Relaxed structures from a DFT study of Mg on Zn's site next to Sn on Zn's site in ZnO (P63mc)

They can include metastable forms, forms that only their symmetry keeps from distorting, and reference structures, such as a clean host or a free molecule. Many lattices were held, and may come from another functional. Learned potentials proposed many of the starting structures, and made any amorphous part.

A supercell with the defect (1 Mg, 70 O, 1 Sn and 68 Zn atoms, charge +2), relaxed in r2SCAN:
140
Lattice="0 11.2078 -5.2115 8.0885 -8.4059 -5.2115 -8.0885 -8.4059 -5.2115" pbc="T T T"
O 0 -9.361 -13.679
O -0.016 -3.726 -13.668
Sn 1.619 -4.668 -13.086
Zn -0.081 -7.551 -13.022
Zn -1.722 -4.702 -13.016
Zn -3.245 -1.864 -13.031
Zn -0.027 -1.761 -13.013
Zn 3.26 -1.76 -13.015
O -0.006 -13.049 -11.055
O -1.621 -10.258 -11.066
O 1.618 -10.257 -11.065
O 0.006 -7.459 -11.072
O 3.23 -7.459 -11.072
O -1.599 -4.675 -11.063
O 1.618 -4.673 -11.099
O -3.213 -1.881 -11.056
O 0.014 -1.876 -11.062
O 3.221 -1.876 -11.063
O -1.6 0.927 -11.058
O 1.618 0.925 -11.062
O 4.835 0.927 -11.058
O -3.234 -7.463 -11.049
O -4.841 0.923 -11.044
Zn -0.045 -14.911 -10.547
Zn -4.839 -0.958 -10.452
Mg -6.47 1.816 -10.524
Zn -1.638 -12.119 -10.44
Zn 1.618 -12.118 -10.444
Zn -0.005 -9.346 -10.428
Zn 1.618 -6.613 -10.374
Zn -1.623 -6.543 -10.412
Zn -3.24 -3.743 -10.425
Zn -0.064 -3.695 -10.368
Zn 3.3 -3.696 -10.371
Zn -1.615 -0.929 -10.416
Zn 1.618 -0.92 -10.399
Zn 4.85 -0.929 -10.417
Zn -3.216 1.851 -10.443
Zn 0.011 1.866 -10.418
Zn 3.223 1.866 -10.418
Zn 6.451 1.85 -10.444
O -1.633 -12.133 -8.462
O 1.617 -12.149 -8.46
O 0.004 -9.336 -8.458
O 3.232 -9.336 -8.458
O -6.471 -3.741 -8.453
O -3.219 -3.742 -8.453
O 6.455 -3.742 -8.453
O -4.853 -0.954 -8.467
O -6.47 1.86 -8.49
O -3.239 1.87 -8.454
O 6.475 1.869 -8.455
O -4.837 4.681 -8.456
O -1.601 4.68 -8.454
O 4.838 4.679 -8.454
O -3.23 -9.335 -8.448
O -4.852 -6.538 -8.408
O -1.604 -6.536 -8.446
O 1.618 -6.527 -8.443
O 4.84 -6.535 -8.447
O 0.012 -3.731 -8.435
O 3.225 -3.731 -8.437
O -1.609 -0.935 -8.445
O 1.618 -0.93 -8.435
O 4.844 -0.935 -8.446
O 0.005 1.868 -8.441
O 3.231 1.868 -8.441
O 1.617 4.672 -8.441
Zn -4.832 -10.282 -7.821
Zn -1.618 -10.26 -7.822
Zn 1.619 -10.258 -7.821
Zn 4.851 -10.259 -7.822
Zn -3.215 -7.475 -7.829
Zn 0.002 -7.478 -7.806
Zn 3.234 -7.476 -7.805
Zn -4.847 -4.651 -7.837
Zn -1.61 -4.675 -7.806
Zn 1.617 -4.668 -7.786
Zn 4.847 -4.675 -7.807
Zn -6.47 -1.883 -7.829
Zn -3.222 -1.881 -7.828
Zn 0.007 -1.856 -7.788
Zn 3.226 -1.857 -7.789
Zn 6.455 -1.88 -7.828
Zn -4.774 0.856 -7.81
Zn -1.597 0.929 -7.814
Zn 1.619 0.935 -7.791
Zn 4.833 0.929 -7.813
Zn -3.13 3.705 -7.805
Zn 0.015 3.732 -7.811
Zn 3.216 3.732 -7.811
Zn -1.607 6.545 -7.818
Zn 1.619 6.538 -7.821
O -3.233 -1.852 -5.854
O -3.254 3.73 -5.853
O -3.215 -7.479 -5.836
O 0.009 -7.479 -5.839
O 3.227 -7.479 -5.839
O 6.45 -7.479 -5.836
O -1.611 -4.668 -5.838
O 1.618 -4.673 -5.826
O 4.847 -4.667 -5.838
O -4.848 -4.643 -5.844
O 0.008 -1.862 -5.818
O 3.228 -1.862 -5.819
O -1.619 0.943 -5.837
O 1.618 0.931 -5.811
O -0.005 3.727 -5.834
O 3.241 3.727 -5.834
O -1.64 6.525 -5.845
O 1.618 6.532 -5.843
O -0.011 9.329 -5.832
O -6.471 -7.48 -5.737
Zn -4.809 -6.505 -5.338
Zn -1.593 -6.533 -5.221
Zn 1.617 -6.539 -5.202
Zn 4.829 -6.533 -5.222
Zn -3.215 -3.714 -5.229
Zn 0.005 -3.733 -5.203
Zn 3.231 -3.733 -5.204
Zn -4.848 -0.939 -5.217
Zn -1.614 -0.929 -5.214
Zn 1.617 -0.93 -5.166
Zn 4.849 -0.928 -5.214
Zn -3.23 1.863 -5.202
Zn 0.002 1.864 -5.191
Zn 3.234 1.865 -5.189
Zn -1.613 4.665 -5.214
Zn 1.618 4.666 -5.223
Zn -0.013 7.448 -5.24
O -3.221 -3.727 -3.25
O 0.002 -3.735 -3.23
O 3.234 -3.735 -3.23
O -1.623 -0.929 -3.236
O 1.618 -0.926 -3.17
O -0.001 1.868 -3.197
Zn -0.022 -1.877 -2.61
Zn -1.636 0.931 -2.617
Zn 1.619 0.947 -2.585
Zn -0.007 3.756 -2.624

A supercell with the defect (1 Mg, 140 O, 1 Sn and 138 Zn atoms, charge +2), relaxed in r2SCAN:
280
Lattice="1.6177 -2.802 -15.6345 -16.1771 0 0 -6.4708 11.2078 -10.423" pbc="T T T"
O -19.41 7.466 -24.082
O -16.171 7.471 -24.085
O -12.94 7.472 -24.083
O -9.71 7.473 -24.084
O -6.473 7.467 -24.082
Zn -14.554 6.542 -23.454
Zn -11.327 6.543 -23.453
Zn -17.784 6.557 -23.454
Zn -8.098 6.558 -23.451
Zn -4.853 6.56 -23.455
O -16.184 3.73 -21.477
O -12.941 3.732 -21.477
O -9.698 3.729 -21.476
O -6.46 3.726 -21.484
O -3.244 3.725 -21.485
O -17.804 6.528 -21.48
O -14.564 6.532 -21.477
O -11.323 6.532 -21.476
O -8.083 6.529 -21.478
O -4.855 6.529 -21.482
Zn -12.945 7.461 -20.851
Zn -17.784 4.677 -20.836
Zn -14.556 4.667 -20.844
Zn -11.325 4.666 -20.843
Zn -8.097 4.677 -20.835
Zn -4.851 4.684 -20.827
Zn -19.416 7.471 -20.847
Zn -16.182 7.462 -20.85
Zn -9.708 7.462 -20.848
Zn -6.472 7.471 -20.845
O -16.184 1.866 -18.871
O -12.941 1.868 -18.871
O -9.696 1.866 -18.867
O -6.464 1.866 -18.854
O -3.244 1.864 -18.854
O -17.8 4.662 -18.869
O -14.56 4.666 -18.871
O -11.319 4.666 -18.869
O -8.078 4.661 -18.865
O -4.854 4.663 -18.862
O -19.412 7.468 -18.872
O -16.177 7.462 -18.875
O -12.94 7.462 -18.875
O -9.702 7.463 -18.872
O -6.469 7.468 -18.869
Zn -16.186 9.32 -18.251
Zn -14.557 0.936 -18.239
Zn -11.325 0.936 -18.24
Zn -8.095 0.932 -18.212
Zn -4.855 0.937 -18.2
Zn -1.607 0.93 -18.221
Zn -16.173 3.736 -18.237
Zn -12.941 3.736 -18.24
Zn -9.706 3.737 -18.234
Zn -6.468 3.741 -18.208
Zn -3.234 3.745 -18.216
Zn -17.795 6.537 -18.241
Zn -14.559 6.533 -18.241
Zn -11.323 6.533 -18.242
Zn -8.085 6.535 -18.238
Zn -4.851 6.542 -18.236
Zn -19.41 9.337 -18.247
Zn -12.94 9.315 -18.248
Zn -9.694 9.323 -18.25
Zn -6.464 9.338 -18.247
O -12.942 -1.865 -16.265
O -9.704 -1.865 -16.264
O -6.469 -1.867 -16.258
O -3.237 -1.864 -16.26
O -0.001 -1.865 -16.265
O -14.563 0.933 -16.265
O -11.324 0.934 -16.264
O -1.622 0.934 -16.256
O -16.178 3.734 -16.265
O -12.942 3.735 -16.265
O -9.701 3.738 -16.256
O -17.799 6.538 -16.265
O -14.565 6.542 -16.265
O -11.33 6.542 -16.265
O -8.095 6.534 -16.256
O -4.858 6.533 -16.255
O -19.412 9.341 -16.269
O -16.176 9.347 -16.275
O -9.709 9.349 -16.274
O -6.472 9.342 -16.269
O -12.943 9.352 -16.274
O -8.082 0.937 -16.243
O -4.864 0.938 -16.236
O -6.471 3.734 -16.235
O -3.241 3.737 -16.247
Zn -14.559 -0.933 -15.634
Zn -11.325 -0.934 -15.636
Zn -8.09 -0.939 -15.631
Zn -4.853 -0.94 -15.626
Zn -1.615 -0.936 -15.63
Zn -16.176 1.867 -15.635
Zn -12.946 1.866 -15.638
Zn -9.714 1.867 -15.638
Zn -6.478 1.874 -15.595
Zn -3.234 1.866 -15.63
Zn -17.788 4.671 -15.635
Zn -14.558 4.67 -15.638
Zn -11.328 4.671 -15.641
Zn -8.092 4.672 -15.614
Zn -4.853 4.673 -15.611
Zn -19.416 7.477 -15.639
Zn -16.183 7.476 -15.637
Zn -12.95 7.476 -15.637
Zn -9.716 7.478 -15.642
Zn -6.478 7.478 -15.642
Zn -17.798 10.271 -15.638
Zn -14.564 10.263 -15.634
Zn -11.323 10.264 -15.634
Zn -8.085 10.272 -15.638
O -14.559 -0.936 -13.658
O -11.323 -0.936 -13.658
O -8.088 -0.94 -13.655
O -4.851 -0.939 -13.652
O -1.615 -0.935 -13.657
O -16.174 1.869 -13.66
O -12.943 1.868 -13.661
O -9.711 1.865 -13.657
O -3.228 1.867 -13.652
O -17.788 4.674 -13.656
O -14.556 4.675 -13.66
O -11.325 4.675 -13.659
O -19.404 7.477 -13.658
O -16.172 7.479 -13.661
O -12.944 7.479 -13.661
O -9.715 7.48 -13.661
O -6.471 7.478 -13.658
O -21.029 10.273 -13.661
O -17.791 10.276 -13.663
O -14.557 10.282 -13.666
O -11.328 10.281 -13.666
O -8.092 10.275 -13.663
O -6.471 1.874 -13.599
O -8.085 4.671 -13.618
O -4.854 4.671 -13.617
Zn -8.096 6.565 -13.05
Zn -4.847 6.564 -13.05
Zn -12.941 -1.865 -13.032
Zn -9.71 -1.872 -13.034
Zn -6.47 -1.874 -13.036
Zn -3.228 -1.87 -13.035
Zn 0.003 -1.866 -13.031
Zn -14.558 0.934 -13.033
Zn -11.335 0.931 -13.037
Zn -8.111 0.918 -13.039
Zn -4.83 0.921 -13.038
Zn -1.604 0.931 -13.035
Zn -16.167 3.735 -13.038
Zn -12.942 3.734 -13.039
Zn -9.725 3.727 -13.047
Zn -6.47 3.746 -13.01
Zn -3.214 3.732 -13.043
Zn -17.783 6.543 -13.033
Zn -14.559 6.541 -13.03
Zn -11.333 6.544 -13.033
Zn -19.409 9.347 -13.031
Zn -16.176 9.342 -13.028
Zn -12.943 9.341 -13.027
Zn -9.708 9.346 -13.031
Zn -6.471 9.35 -13.032
O -12.946 -1.876 -11.056
O -9.718 -1.879 -11.057
O -6.47 -1.875 -11.057
O -3.223 -1.88 -11.057
O 0.005 -1.877 -11.055
O -14.563 0.928 -11.054
O -11.338 0.927 -11.055
O -1.606 0.923 -11.055
O -16.172 3.731 -11.057
O -12.947 3.73 -11.058
O -17.792 6.539 -11.054
O -14.561 6.537 -11.053
O -11.328 6.54 -11.054
O -8.094 6.562 -11.053
O -4.851 6.559 -11.052
O -19.414 9.35 -11.054
O -16.178 9.342 -11.054
O -12.944 9.343 -11.055
O -9.71 9.351 -11.056
O -6.474 9.351 -11.053
O -8.096 0.925 -11.048
O -4.848 0.925 -11.047
O -9.722 3.726 -11.049
O -3.218 3.723 -11.046
O -6.472 3.723 -10.946
Zn -8.1 -0.957 -10.455
Zn -4.841 -0.957 -10.456
Mg -6.472 1.815 -10.521
Zn -8.134 4.703 -10.548
Zn -4.808 4.699 -10.548
Zn -14.558 -0.938 -10.427
Zn -11.333 -0.943 -10.432
Zn -1.608 -0.946 -10.43
Zn -9.727 1.846 -10.45
Zn -3.215 1.841 -10.448
Zn -16.173 1.869 -10.426
Zn -12.955 1.867 -10.428
Zn -17.77 4.676 -10.44
Zn -14.558 4.671 -10.432
Zn -11.349 4.676 -10.44
Zn -19.392 7.492 -10.441
Zn -16.172 7.477 -10.428
Zn -12.952 7.477 -10.429
Zn -9.729 7.492 -10.438
Zn -6.472 7.496 -10.442
Zn -21.03 10.284 -10.424
Zn -17.793 10.279 -10.425
Zn -14.563 10.272 -10.422
Zn -11.331 10.277 -10.423
Zn -8.094 10.283 -10.424
O -8.082 -0.954 -8.469
O -4.856 -0.954 -8.469
O -11.318 -0.933 -8.452
O -1.619 -0.934 -8.451
O -9.698 1.874 -8.457
O -6.472 1.861 -8.49
O -3.245 1.871 -8.456
O -17.779 4.685 -8.458
O -14.558 4.675 -8.453
O -11.338 4.685 -8.458
O -8.103 4.679 -8.456
O -4.838 4.679 -8.457
O -19.39 7.477 -8.459
O -16.169 7.476 -8.45
O -12.945 7.478 -8.452
O -9.726 7.479 -8.458
O -6.471 7.459 -8.454
O -14.556 -0.932 -8.448
O -16.178 1.874 -8.446
O -12.94 1.873 -8.448
Sn -6.47 3.739 -7.873
Zn -14.559 0.932 -7.816
Zn -11.345 0.922 -7.82
Zn -8.174 0.85 -7.805
Zn -4.773 0.851 -7.806
Zn -1.596 0.922 -7.821
Zn -16.158 3.738 -7.816
Zn -12.959 3.735 -7.816
Zn -9.815 3.706 -7.805
Zn -3.125 3.705 -7.807
Zn -14.555 6.54 -7.818
Zn -17.771 6.551 -7.813
Zn -11.346 6.552 -7.812
Zn -8.12 6.648 -7.802
Zn -4.822 6.651 -7.804
O -8.084 0.95 -5.857
O -4.86 0.949 -5.858
O -9.693 3.732 -5.851
O -6.471 3.734 -5.887
O -3.249 3.73 -5.853
O -14.561 0.934 -5.842
O -11.32 0.937 -5.846
O -1.623 0.936 -5.848
O -16.183 3.734 -5.843
O -12.938 3.734 -5.843
Zn -14.558 -0.936 -5.215
Zn -6.472 1.792 -5.155
Zn -16.175 1.864 -5.21
Zn -12.947 1.865 -5.209
Zn -9.72 1.86 -5.194
Zn -3.223 1.856 -5.197
Zn -17.785 4.674 -5.204
Zn -14.562 4.67 -5.209
Zn -11.337 4.671 -5.202
Zn -4.782 4.71 -5.15
Zn -8.159 4.71 -5.15
O -16.176 1.868 -3.236
O -12.935 1.868 -3.235
O -9.696 1.874 -3.231
O -6.468 1.88 -3.224
O -3.238 1.87 -3.235
Zn -14.554 0.932 -2.607
Zn -11.321 0.929 -2.604
Zn -8.091 0.925 -2.589
Zn -4.842 0.927 -2.591
Zn -1.61 0.93 -2.604

A supercell with the defect (1 Mg, 140 O and 139 Zn atoms), relaxed in r2SCAN:
280
Lattice="1.6177 -2.802 -15.6345 -16.1771 0 0 -6.4708 11.2078 -10.423" pbc="T T T"
O -19.412 7.472 -24.081
O -16.177 7.472 -24.081
O -12.941 7.472 -24.081
O -9.706 7.472 -24.081
O -6.471 7.472 -24.081
Zn -17.794 6.539 -23.454
Zn -14.559 6.539 -23.453
Zn -11.323 6.539 -23.454
Zn -8.088 6.539 -23.454
Zn -4.853 6.539 -23.454
O -16.177 3.736 -21.475
O -12.942 3.736 -21.475
O -9.706 3.736 -21.475
O -6.471 3.735 -21.476
O -3.236 3.735 -21.476
O -17.795 6.538 -21.475
O -14.559 6.538 -21.475
O -11.324 6.538 -21.475
O -8.089 6.538 -21.475
O -4.853 6.538 -21.475
Zn -17.795 4.669 -20.846
Zn -14.56 4.67 -20.846
Zn -11.324 4.669 -20.846
Zn -8.088 4.669 -20.846
Zn -4.853 4.669 -20.846
Zn -19.414 7.471 -20.847
Zn -16.178 7.471 -20.847
Zn -12.942 7.473 -20.848
Zn -9.707 7.471 -20.847
Zn -6.472 7.471 -20.847
O -16.177 1.868 -18.869
O -12.941 1.868 -18.869
O -9.706 1.868 -18.869
O -6.471 1.868 -18.869
O -3.235 1.868 -18.869
O -17.795 4.67 -18.869
O -14.559 4.67 -18.869
O -11.324 4.67 -18.869
O -8.088 4.67 -18.869
O -4.853 4.67 -18.869
O -19.412 7.472 -18.869
O -16.177 7.472 -18.869
O -12.941 7.472 -18.87
O -9.706 7.472 -18.869
O -6.47 7.472 -18.869
Zn -14.559 0.936 -18.242
Zn -11.324 0.936 -18.242
Zn -8.088 0.936 -18.241
Zn -4.853 0.936 -18.241
Zn -1.617 0.936 -18.242
Zn -16.177 3.736 -18.241
Zn -12.941 3.736 -18.241
Zn -9.706 3.736 -18.241
Zn -6.471 3.735 -18.24
Zn -3.235 3.736 -18.241
Zn -17.794 6.539 -18.243
Zn -14.559 6.539 -18.243
Zn -11.324 6.539 -18.243
Zn -8.088 6.539 -18.243
Zn -4.853 6.539 -18.243
Zn -19.411 9.34 -18.242
Zn -16.174 9.34 -18.244
Zn -12.939 9.34 -18.245
Zn -9.705 9.34 -18.243
Zn -6.468 9.34 -18.242
O -12.942 -1.868 -16.264
O -9.706 -1.868 -16.264
O -6.471 -1.868 -16.263
O -3.235 -1.868 -16.264
O 0 -1.868 -16.264
O -14.56 0.934 -16.263
O -11.324 0.934 -16.263
O -8.088 0.934 -16.262
O -4.854 0.934 -16.262
O -1.618 0.934 -16.263
O -16.177 3.736 -16.264
O -12.942 3.736 -16.264
O -9.706 3.736 -16.264
O -6.471 3.734 -16.262
O -3.236 3.736 -16.264
O -17.796 6.538 -16.264
O -14.56 6.538 -16.264
O -11.325 6.538 -16.264
O -8.089 6.538 -16.264
O -4.854 6.538 -16.264
O -19.413 9.34 -16.263
O -16.177 9.34 -16.264
O -12.942 9.34 -16.265
O -9.706 9.34 -16.264
O -6.471 9.34 -16.263
Zn -14.56 -0.934 -15.635
Zn -11.324 -0.934 -15.635
Zn -8.089 -0.935 -15.635
Zn -4.853 -0.935 -15.634
Zn -1.618 -0.934 -15.635
Zn -16.178 1.867 -15.636
Zn -12.943 1.867 -15.636
Zn -9.707 1.867 -15.635
Zn -6.472 1.867 -15.628
Zn -3.236 1.867 -15.635
Zn -17.794 4.669 -15.636
Zn -14.559 4.669 -15.636
Zn -11.324 4.669 -15.636
Zn -8.088 4.669 -15.636
Zn -4.853 4.668 -15.636
Zn -19.415 7.473 -15.636
Zn -16.18 7.474 -15.636
Zn -12.944 7.474 -15.636
Zn -9.709 7.474 -15.636
Zn -6.473 7.473 -15.636
O -14.559 -0.934 -13.657
O -11.324 -0.934 -13.658
O -8.089 -0.935 -13.657
O -4.852 -0.935 -13.657
O -1.617 -0.934 -13.658
O -16.176 1.868 -13.658
O -12.942 1.868 -13.658
O -9.707 1.868 -13.658
O -3.234 1.868 -13.658
O -17.794 4.67 -13.658
O -14.559 4.67 -13.658
O -11.324 4.67 -13.658
O -8.089 4.671 -13.658
O -4.852 4.671 -13.658
O -19.412 7.472 -13.658
O -16.177 7.472 -13.658
O -12.942 7.472 -13.658
O -9.706 7.472 -13.658
O -6.471 7.472 -13.658
O -21.03 10.273 -13.658
O -17.795 10.273 -13.658
O -14.559 10.273 -13.659
O -11.324 10.273 -13.659
O -8.089 10.273 -13.658
O -6.47 1.868 -13.646
Zn -12.942 -1.868 -13.03
Zn -9.707 -1.869 -13.03
Zn -6.47 -1.868 -13.029
Zn -3.234 -1.869 -13.03
Zn 0.001 -1.868 -13.03
Zn -14.559 0.935 -13.031
Zn -11.325 0.935 -13.032
Zn -8.094 0.931 -13.027
Zn -4.846 0.931 -13.026
Zn -1.616 0.934 -13.032
Zn -16.175 3.736 -13.031
Zn -12.94 3.736 -13.031
Zn -9.704 3.736 -13.031
Zn -6.469 3.743 -13.026
Zn -3.233 3.736 -13.031
Zn -17.795 6.539 -13.029
Zn -14.559 6.539 -13.028
Zn -11.324 6.539 -13.028
Zn -8.089 6.54 -13.029
Zn -4.853 6.54 -13.029
Zn -19.413 9.341 -13.029
Zn -16.177 9.341 -13.029
Zn -12.942 9.341 -13.029
Zn -9.706 9.341 -13.029
Zn -6.471 9.341 -13.029
O -12.942 -1.869 -11.053
O -9.708 -1.869 -11.053
O -6.471 -1.866 -11.052
O -3.234 -1.869 -11.053
O 0 -1.869 -11.053
O -14.56 0.933 -11.052
O -11.326 0.933 -11.053
O -1.617 0.933 -11.053
O -16.177 3.736 -11.052
O -12.941 3.736 -11.052
O -9.704 3.734 -11.051
O -3.237 3.734 -11.052
O -17.795 6.537 -11.052
O -14.56 6.538 -11.052
O -11.324 6.537 -11.052
O -8.089 6.539 -11.053
O -4.853 6.539 -11.052
O -19.413 9.34 -11.052
O -16.178 9.34 -11.052
O -12.942 9.34 -11.052
O -9.707 9.34 -11.052
O -6.471 9.34 -11.052
O -8.079 0.939 -11.046
O -4.863 0.939 -11.047
O -6.471 3.724 -11.047
Zn -14.559 -0.936 -10.424
Zn -11.325 -0.936 -10.424
Zn -8.093 -0.932 -10.429
Zn -4.848 -0.933 -10.429
Zn -1.616 -0.936 -10.424
Zn -16.179 1.869 -10.423
Zn -12.944 1.869 -10.423
Zn -9.708 1.863 -10.428
Mg -6.471 1.867 -10.433
Zn -3.238 1.863 -10.428
Zn -17.796 4.669 -10.426
Zn -14.559 4.67 -10.426
Zn -11.322 4.669 -10.426
Zn -8.083 4.671 -10.429
Zn -4.857 4.671 -10.429
Zn -19.413 7.471 -10.425
Zn -16.178 7.471 -10.425
Zn -12.942 7.471 -10.425
Zn -9.707 7.471 -10.425
Zn -6.471 7.472 -10.425
Zn -21.031 10.274 -10.424
Zn -17.796 10.274 -10.424
Zn -14.561 10.274 -10.424
Zn -11.325 10.274 -10.424
Zn -8.09 10.274 -10.424
O -6.471 1.868 -8.47
O -14.559 -0.934 -8.446
O -11.324 -0.934 -8.446
O -8.088 -0.933 -8.448
O -4.853 -0.932 -8.448
O -1.617 -0.934 -8.446
O -16.177 1.868 -8.445
O -12.942 1.868 -8.445
O -9.705 1.867 -8.447
O -3.236 1.867 -8.447
O -17.795 4.669 -8.447
O -14.559 4.669 -8.447
O -11.324 4.669 -8.447
O -8.088 4.669 -8.448
O -4.854 4.669 -8.448
O -19.412 7.472 -8.447
O -16.177 7.472 -8.447
O -12.941 7.472 -8.447
O -9.706 7.472 -8.447
O -6.47 7.472 -8.447
Zn -14.559 0.935 -7.817
Zn -11.323 0.935 -7.817
Zn -8.081 0.939 -7.818
Zn -4.859 0.939 -7.817
Zn -1.619 0.935 -7.817
Zn -16.177 3.737 -7.817
Zn -12.942 3.737 -7.817
Zn -9.706 3.736 -7.819
Zn -6.471 3.73 -7.818
Zn -3.236 3.736 -7.819
Zn -17.793 6.536 -7.819
Zn -14.558 6.536 -7.819
Zn -11.322 6.536 -7.819
Zn -8.087 6.535 -7.819
Zn -4.852 6.535 -7.819
O -14.56 0.934 -5.84
O -11.324 0.934 -5.84
O -8.088 0.934 -5.841
O -4.854 0.934 -5.841
O -1.618 0.934 -5.84
O -16.177 3.736 -5.84
O -12.942 3.736 -5.84
O -9.706 3.736 -5.841
O -6.471 3.735 -5.841
O -3.236 3.736 -5.841
Zn -14.559 -0.934 -5.214
Zn -11.324 -0.934 -5.214
Zn -8.088 -0.934 -5.215
Zn -4.853 -0.934 -5.215
Zn -1.617 -0.934 -5.214
Zn -16.178 1.868 -5.214
Zn -12.942 1.868 -5.214
Zn -9.707 1.868 -5.214
Zn -6.472 1.868 -5.213
Zn -3.236 1.868 -5.214
Zn -17.796 4.67 -5.213
Zn -14.561 4.67 -5.212
Zn -11.325 4.67 -5.213
Zn -8.09 4.67 -5.213
Zn -4.854 4.67 -5.213
O -16.177 1.868 -3.235
O -12.941 1.868 -3.235
O -9.706 1.868 -3.235
O -6.47 1.868 -3.234
O -3.235 1.868 -3.235
Zn -14.558 0.932 -2.607
Zn -11.322 0.932 -2.607
Zn -8.087 0.932 -2.607
Zn -4.851 0.932 -2.607
Zn -1.616 0.932 -2.607
